Relaxed structures: La2NiAl4Ge2

In La2NiAl4Ge2, every Al atom was replaced by Ga, Cd or In. Each began in the structure of La2NiAl4Ge2, and the atoms and the lattice relaxed within its symmetry.

La2NiAl4Ge2 (I4/mmm), relaxed in vdW-DF2 (VASP):
{"group": "I4/mmm", "cell": {"a": 4.412, "c": 20.355}, "sites": [["Al", "8g", 0, 0.5, 0.0644], ["Ge", "4e", 0, 0, 0.3426], ["La", "4e", 0, 0, 0.181], ["Ni", "2a", 0, 0, 0]]}

La2NiGa4Ge2 (I4/mmm), relaxed in PBEsol (VASP):
{"group": "I4/mmm", "cell": {"a": 4.29, "c": 19.476}, "sites": [["Ga", "8g", 0, 0.5, 0.0653], ["Ge", "4e", 0, 0, 0.3402], ["La", "4e", 0, 0, 0.1792], ["Ni", "2a", 0, 0, 0]]}

La2NiGa4Ge2 (I4/mmm), relaxed in vdW-DF2 (VASP):
{"group": "I4/mmm", "cell": {"a": 4.534, "c": 20.63}, "sites": [["Ga", "8g", 0, 0.5, 0.0647], ["Ge", "4e", 0, 0, 0.3318], ["La", "4e", 0, 0, 0.1764], ["Ni", "2a", 0, 0, 0]]}

La2NiCd4Ge2 (I4/mmm), relaxed in PBEsol (VASP):
{"group": "I4/mmm", "cell": {"a": 4.349, "c": 21.424}, "sites": [["Cd", "8g", 0, 0.5, 0.0689], ["Ge", "4e", 0, 0, 0.3352], ["La", "4e", 0, 0, 0.1884], ["Ni", "2a", 0, 0, 0]]}

La2NiCd4Ge2 (I4/mmm), relaxed in vdW-DF2 (VASP):
{"group": "I4/mmm", "cell": {"a": 4.568, "c": 22.855}, "sites": [["Cd", "8g", 0, 0.5, 0.0685], ["Ge", "4e", 0, 0, 0.3264], ["La", "4e", 0, 0, 0.1859], ["Ni", "2a", 0, 0, 0]]}

La2NiIn4Ge2 (I4/mmm), relaxed in PBEsol (VASP):
{"group": "I4/mmm", "cell": {"a": 4.461, "c": 20.829}, "sites": [["Ge", "4e", 0, 0, 0.3309], ["In", "8g", 0, 0.5, 0.0695], ["La", "4e", 0, 0, 0.1846], ["Ni", "2a", 0, 0, 0]]}

La2NiIn4Ge2 (I4/mmm), relaxed in vdW-DF2 (VASP):
{"group": "I4/mmm", "cell": {"a": 4.689, "c": 22.265}, "sites": [["Ge", "4e", 0, 0, 0.324], ["In", "8g", 0, 0.5, 0.0695], ["La", "4e", 0, 0, 0.1839], ["Ni", "2a", 0, 0, 0]]}

La2NiCd4Ge2 (I4/mmm), held on the lattice of La2NiAl4Ge2, relaxed in r2SCAN (VASP):
{"group": "I4/mmm", "cell": {"a": 4.259, "c": 19.966}, "sites": [["Cd", "8g", 0, 0.5, 0.0698], ["Ge", "4e", 0, 0, 0.338], ["La", "4e", 0, 0, 0.1908], ["Ni", "2a", 0, 0, 0]]}

La2NiCd4Ge2 (I4/mmm), held on the lattice of La2NiAl4Ge2, relaxed in PBEsol (VASP):
{"group": "I4/mmm", "cell": {"a": 4.232, "c": 19.802}, "sites": [["Cd", "8g", 0, 0.5, 0.0702], ["Ge", "4e", 0, 0, 0.338], ["La", "4e", 0, 0, 0.1909], ["Ni", "2a", 0, 0, 0]]}

La2NiCd4Ge2 (I4/mmm), held on the lattice of La2NiAl4Ge2, relaxed in vdW-DF2 (VASP):
{"group": "I4/mmm", "cell": {"a": 4.412, "c": 20.355}, "sites": [["Cd", "8g", 0, 0.5, 0.0702], ["Ge", "4e", 0, 0, 0.3332], ["La", "4e", 0, 0, 0.1887], ["Ni", "2a", 0, 0, 0]]}
